Relaxed surfaces of CaIrO3 (R-3)

Miller indices refer to the conventional cell with roughly a = 5.4 Å, c = 15.0 Å. A slab's termination, or an adsorbate's site, needn't be the most stable one. Unless it was free, the lattice is the bulk crystal's, which may come from another functional.

A (0001) slab (8 Ca, 8 Ir and 24 O atoms), relaxed in r2SCAN:
40
Lattice="5.456 0 0 -2.728 4.725 0 0 0 33.7376" pbc="T T F"
O 3.861 0.333 8.326
O 1.086 1.214 8.326
O 3.237 3.177 8.326
Ca 0 3.15 8.531
Ir 2.728 1.575 9.345
Ir 0 0 9.435
O 1.869 0.041 10.413
O 4.486 1.599 10.413
O 1.829 3.086 10.413
Ca 0 3.15 11.729
Ca 2.728 1.575 12.279
O 0.752 1.634 13.399
O -1.689 3.257 13.399
O 0.937 4.559 13.399
Ir 0 0 14.382
Ir 0 3.15 14.543
O -0.618 1.509 15.539
O 1.73 3.435 15.539
O -1.112 4.506 15.539
Ca 2.728 1.575 16.35
Ca 0 0 17.39
O 3.346 0.066 18.201
O 1.112 1.794 18.201
O 3.726 2.865 18.201
Ir 0 3.15 19.197
Ir 2.728 1.575 19.358
O -0.937 1.741 20.341
O 1.689 3.043 20.341
O -0.752 4.666 20.341
Ca 0 0 21.462
Ca 0 3.15 22.012
O 0.859 1.534 23.327
O -1.829 3.214 23.327
O 0.97 4.701 23.327
Ir 2.728 1.575 24.305
Ir 0 0 24.395
Ca 0 3.15 25.21
O 1.642 0.36 25.414
O 4.323 1.242 25.414
O 2.219 3.123 25.414

A (01-12) slab (12 Ca, 12 Ir and 36 O atoms), relaxed in r2SCAN:
60
Lattice="5.456 0 0 0 11.6507 0 0 0 25.6726" pbc="T T F"
O 2.095 0.443 7.679
O 2.095 6.269 7.679
Ca 0.114 1.387 7.902
O 1.05 3.576 7.858
Ca 0.114 7.212 7.902
O 1.05 9.401 7.858
Ir 2.716 4.565 8.278
Ir 2.716 10.39 8.278
O 3.86 2.96 8.717
O 3.86 8.786 8.717
O 4.441 5.466 8.842
O 4.441 11.291 8.842
Ir 0.02 3.824 9.537
Ir 0.02 9.65 9.537
Ca 2.799 1.274 9.773
Ca 2.799 7.099 9.773
O 1.758 4.763 9.954
O 1.758 10.588 9.954
O 0.692 2.033 10.195
O 0.692 7.858 10.195
O 4.726 3.745 11.46
O 4.726 9.57 11.46
O 3.703 1.006 11.817
O 3.703 6.831 11.817
Ca 2.742 4.617 12.001
Ca 2.742 10.442 12.001
Ir 5.455 1.986 12.121
Ir 5.455 7.811 12.121
O 1.089 0.401 12.78
O 1.089 6.226 12.78
O 1.639 2.869 12.893
O 1.639 8.695 12.893
Ir 2.729 1.285 13.552
Ir 2.729 7.11 13.552
Ca 5.442 4.479 13.672
Ca 5.442 10.304 13.672
O 4.481 2.264 13.856
O 4.481 8.09 13.856
O 3.458 5.351 14.213
O 3.458 11.177 14.213
O 2.036 1.237 15.478
O 2.036 7.063 15.478
O 0.97 4.333 15.719
O 0.97 10.158 15.719
Ca 5.385 1.997 15.9
Ca 5.385 7.822 15.9
Ir 2.708 5.271 16.135
Ir 2.708 11.097 16.135
O 3.743 3.63 16.831
O 3.743 9.455 16.831
O 4.324 0.31 16.955
O 4.324 6.135 16.955
Ir 0.012 4.531 17.395
Ir 0.012 10.356 17.395
Ca 2.614 1.884 17.771
O 1.678 5.52 17.815
Ca 2.614 7.709 17.771
O 1.678 11.346 17.815
O 0.633 2.827 17.994
O 0.633 8.652 17.994

A (20-25) slab (12 Ca, 12 Ir and 36 O atoms, net moment 0.4 μB), relaxed in r2SCAN with the first 22 atoms held:
60
Lattice="5.456 0 0 -2.728 12.5724 0 0 0 25.5807" pbc="T T F"
O 1.757 6.542 10.704
O 0.971 4.184 11.193
Ir 0 5.916 11.514
Ca 2.728 8.408 11.532
O 1.642 1.008 11.64
O -2.057 10.772 11.569
O 3.814 4.912 12.099
Ir 0 0.003 12.225
O -0.671 7.72 12.17
Ca 0 10.083 12.207
O 4.485 1.736 12.546
O 0.971 11.95 13.035
Ir 2.728 1.11 13.356
Ca 0 3.602 13.374
O 0.671 5.965 13.41
O 1.642 8.774 13.481
O 1.086 0.105 13.941
O 2.057 2.914 14.012
Ca 2.728 5.277 14.048
Ir 0 7.769 14.067
O -0.971 9.502 14.387
O 3.699 7.143 14.877
O 0.872 3.523 7.142
O 0.119 7.639 7.752
Ca 2.512 7.666 8.046
O 1.758 9.935 8.013
Ca -0.173 5.28 8.083
Ir 2.242 3.415 8.326
O 2.357 5.412 8.284
Ir 0.021 9.294 8.644
O 2.007 1.653 8.719
O -1.015 10.981 8.736
O 3.985 3.518 9.338
O -1.789 8.809 9.494
Ir 2.76 10.615 9.633
O -1.104 6.102 9.911
Ca 0.017 12.531 9.919
Ca 0.161 2.23 10.232
O 2.22 12.566 10.222
Ir 2.814 4.957 10.279
O 0.878 10.2 10.255
O 4.578 3.485 15.326
Ir 2.642 8.728 15.302
Ca -0.161 11.455 15.349
O 3.236 1.119 15.359
Ca -0.017 1.154 15.662
O 1.104 7.584 15.67
Ir 2.696 3.07 15.948
O 1.789 4.877 16.087
O 1.471 10.167 16.243
O 1.015 2.704 16.845
Ir -0.021 4.392 16.936
O -2.007 12.033 16.862
O 3.099 8.273 17.297
Ir 3.213 10.27 17.255
Ca 2.944 6.019 17.534
Ca 0.173 8.405 17.498
O 3.698 3.75 17.568
O -0.119 6.046 17.829
O -0.872 10.162 18.439

A (10-14) slab (16 Ca, 16 Ir and 48 O atoms), relaxed in r2SCAN with the first 36 atoms held:
80
Lattice="5.456 0 0 0 15.9628 0 0 0 26.1702" pbc="T T F"
O 3.399 2.758 10.99
O 3.399 10.739 10.99
O 1.757 6.424 11.125
O 1.757 14.406 11.125
Ir 2.728 4.664 11.212
Ir 2.728 12.646 11.212
Ca 2.728 0.45 11.5
Ca 2.728 8.431 11.5
Ca 0 2.235 11.769
Ca 0 10.217 11.769
O 0.971 4.242 12.145
Ir 0 6.002 12.057
O 0.971 12.224 12.145
Ir 0 13.984 12.057
O 4.785 7.909 12.279
O 4.785 15.89 12.279
O 3.814 5.16 12.858
O 3.814 13.141 12.858
O 1.642 1.255 13.312
O 1.642 9.236 13.312
O 0.671 6.487 13.891
O 0.671 14.469 13.891
O 4.485 2.173 14.026
O 4.485 10.154 14.026
Ir 0 0.413 14.113
Ir 0 8.394 14.113
Ca 0 4.18 14.401
Ca 0 12.161 14.401
Ca 2.728 5.965 14.67
Ca 2.728 13.946 14.67
Ir 2.728 1.751 14.958
O 3.699 7.972 15.046
Ir 2.728 9.732 14.958
O 3.699 15.953 15.046
O 2.057 3.657 15.18
O 2.057 11.639 15.18
O 1.868 1.202 7.737
O 1.868 9.183 7.737
O 0.391 6.778 8.167
O 0.391 14.759 8.167
O 4.657 2.439 8.341
O 4.657 10.42 8.341
Ir 0.18 0.652 8.521
Ir 0.18 8.634 8.521
Ca 0.056 4.46 8.779
Ca 0.056 12.442 8.779
Ca 2.607 6.561 8.865
Ca 2.607 14.542 8.865
Ir 2.885 2.169 9.143
Ir 2.885 10.151 9.143
O 2.225 4.209 9.23
O 2.225 12.19 9.23
O 3.792 0.38 9.415
O 3.792 8.361 9.415
O 1.092 1.702 9.963
O 1.092 9.684 9.963
O 4.384 5.463 10.416
O 4.384 13.444 10.416
O 1.072 0.952 15.755
O 1.072 8.933 15.755
O 4.364 4.713 16.207
O 4.364 12.694 16.207
O 1.664 6.035 16.755
O 1.664 14.017 16.755
O 3.231 2.206 16.94
O 3.231 10.188 16.94
Ir 2.571 4.246 17.027
Ir 2.571 12.227 17.027
Ca 2.849 7.836 17.305
Ca 2.849 15.817 17.305
Ca 5.4 1.955 17.391
Ca 5.4 9.936 17.391
Ir 5.276 5.763 17.649
Ir 5.276 13.744 17.649
O 0.799 3.976 17.829
O 0.799 11.958 17.829
O 5.065 7.619 18.003
O 5.065 15.6 18.003
O 3.588 5.213 18.433
O 3.588 13.195 18.433

A (11-23) slab (20 Ca, 20 Ir and 60 O atoms, net moment 1.1 μB), relaxed in r2SCAN:
100
Lattice="9.45 0 0 -3.15 11.2168 0 0 0 27.4949" pbc="T T F"
O -0.708 5.855 7.31
Ca 0.022 7.99 7.703
O 1.958 4.99 7.813
O 5.052 4.387 7.955
O -0.064 10.225 8.073
Ca 6.753 6.025 8.264
O -2.301 8.672 8.276
Ir 0.36 5.161 8.772
O 1.997 8.551 8.779
Ir 3.52 4.706 8.993
Ir -1.689 10.163 9.189
Ir 1.446 10.252 9.402
Ca 6.288 2.961 9.566
O 1.016 0.857 9.744
O -0.298 6.822 9.741
Ca 4.59 8.647 9.758
O 7.948 4.676 9.877
O 3.611 6.463 9.937
O 5.001 1.043 9.972
O 1.745 4.623 10.14
O 6.21 6.861 10.293
O -0.177 10.844 10.337
O 7.769 1.375 10.433
Ca 2.944 1.942 10.353
O 6.185 10.033 10.48
O 3.054 10.127 10.546
O 4.702 4.287 10.571
Ca 1.676 7.17 10.718
Ir -1.548 6.291 11.209
Ir -0.091 0.614 11.335
Ir 6.303 0.602 11.492
Ir 4.821 6.078 11.452
O 4.464 7.922 12.216
O 0.314 2.336 12.307
Ca 0.015 9.931 12.349
O 6.087 2.342 12.384
Ca 1.674 4.274 12.38
O -1.355 7.927 12.407
O 6.497 5.603 12.498
O -0.06 5.732 12.483
O 3.104 2.4 12.581
Ca 7.9 3.643 12.555
O 1.296 0 12.672
O 7.891 0.071 12.65
O 1.506 8.154 12.692
Ca 6.219 9.217 12.729
O 3.304 5.78 12.777
O 4.834 0.159 12.865
Ir 1.595 1.719 13.742
Ir 3.145 7.546 13.73
Ir 4.705 1.961 13.753
Ir 0.005 7.351 13.764
O 1.466 3.521 14.63
O -0.154 9.117 14.718
O 7.859 3.609 14.845
O 5.004 3.68 14.823
Ca 6.381 5.68 14.766
O 1.644 6.743 14.803
Ca 7.85 0.037 14.94
O 3.196 1.28 14.914
O 3.21 9.164 15.011
O 6.103 9.294 14.997
O 0.214 1.338 15.111
Ca 3.135 4.966 15.146
O 4.505 6.97 15.088
Ca 1.476 10.623 15.115
O 5.987 1.344 15.188
O -1.314 6.975 15.279
Ir -0.003 3.078 16.003
Ir -1.671 8.819 16.042
Ir 6.391 3.066 16.16
Ir 4.698 8.606 16.286
Ca 1.475 7.727 16.777
O 0.096 4.769 16.949
O -1.552 10.61 16.924
O 6.415 4.864 17.015
Ca 3.356 1.738 17.142
O 7.981 2.305 17.062
O 3.327 4.053 17.158
O 6.39 8.036 17.202
O 1.405 10.273 17.355
O 1.299 2.637 17.523
O -0.461 8.433 17.558
O 4.652 10.221 17.618
Ca -1.44 6.249 17.737
O 5.284 2.823 17.751
O 3.448 8.075 17.754
Ca 0.012 0.719 17.929
Ir 1.705 4.645 18.093
Ir 4.839 4.734 18.306
Ir -0.37 10.191 18.501
O 1.153 6.346 18.715
Ir 2.79 9.736 18.723
O 5.452 6.225 19.219
Ca 5.847 8.872 19.231
O 3.214 4.672 19.422
O -1.902 10.51 19.54
O 1.192 9.907 19.682
Ca 3.128 6.906 19.792
O 3.858 9.042 20.185

A (22-43) slab (16 Ca, 16 Ir and 48 O atoms), relaxed in r2SCAN with the first 34 atoms held:
80
Lattice="9.45 0 0 1.575 10.1731 0 0 0 26.486" pbc="T T F"
O 4.791 7.691 11.092
O 7.636 7.772 11.381
Ir 9.45 3.749 11.493
Ir 3.15 3.898 11.451
O 1.748 7.802 11.491
O 2.977 10.018 11.452
O 6.54 10.048 11.563
O 9.384 10.129 11.852
Ca 6.3 1.889 12.01
Ca 3.15 1.038 12.247
O 1.641 2.97 12.406
O 4.486 3.051 12.695
O 8.048 3.082 12.805
O 9.277 5.297 12.766
Ir 7.875 9.201 12.807
Ir 1.575 9.35 12.765
O 3.39 5.328 12.877
O 6.234 5.408 13.166
Ca 4.725 7.341 13.324
Ca 1.575 6.49 13.561
O 9.516 8.423 13.72
O 2.911 8.503 14.009
O 6.127 0.576 14.08
Ir 4.725 4.48 14.121
Ir 7.875 4.629 14.079
O 6.473 8.534 14.12
O 0.24 0.607 14.191
O 3.084 0.687 14.48
Ca 1.575 2.62 14.638
Ca 7.875 1.769 14.875
O 6.366 3.702 15.034
O 9.211 3.782 15.323
O 4.552 6.028 15.394
Ir 6.3 10.082 15.393
O 9.19 4.163 7.604
O 3.537 3.988 7.721
O 6.305 4.02 7.858
Ca 4.846 5.97 7.99
Ca 1.743 4.983 8.322
Ir 7.952 3.455 8.747
Ir 4.841 3.196 8.919
O 2.962 6.933 8.948
O 6.388 7.001 9.057
O 1.825 9.485 9.108
O 7.557 9.494 9.084
O 4.649 9.332 9.208
Ca 1.668 1.099 9.314
Ca 7.873 0.408 9.599
O 6.491 2.397 9.766
O 9.309 2.414 9.891
Ir 3.146 8.444 10.111
Ir 6.323 8.63 10.098
O 3.374 2.376 10.153
O 4.537 4.598 10.195
O 8.109 4.582 10.344
O 1.498 4.695 10.508
Ca 9.47 6.632 10.738
Ca 6.27 5.778 10.974
O 3.332 3.774 15.398
Ir 3.167 9.898 15.431
O 7.92 6.016 15.58
O 1.344 6.009 15.751
Ca 9.435 8.009 16.013
O 4.783 9.156 16.307
Ca 6.041 7.156 16.535
Ir 2.986 5.237 16.594
O 7.386 8.911 16.639
O 1.997 9.008 16.686
O 1.395 1.277 16.767
Ir 9.265 5.109 16.84
O 4.879 1.415 16.878
Ir 6.542 0.476 17.258
Ir 9.075 0.546 17.289
Ca 6.415 3.763 17.361
O 1.498 4.324 17.59
Ca 3.061 2.594 17.652
O 7.729 2.025 17.751
O 4.375 4.562 17.782
O 8.046 5.277 18.15
O 9.377 9.73 18.286
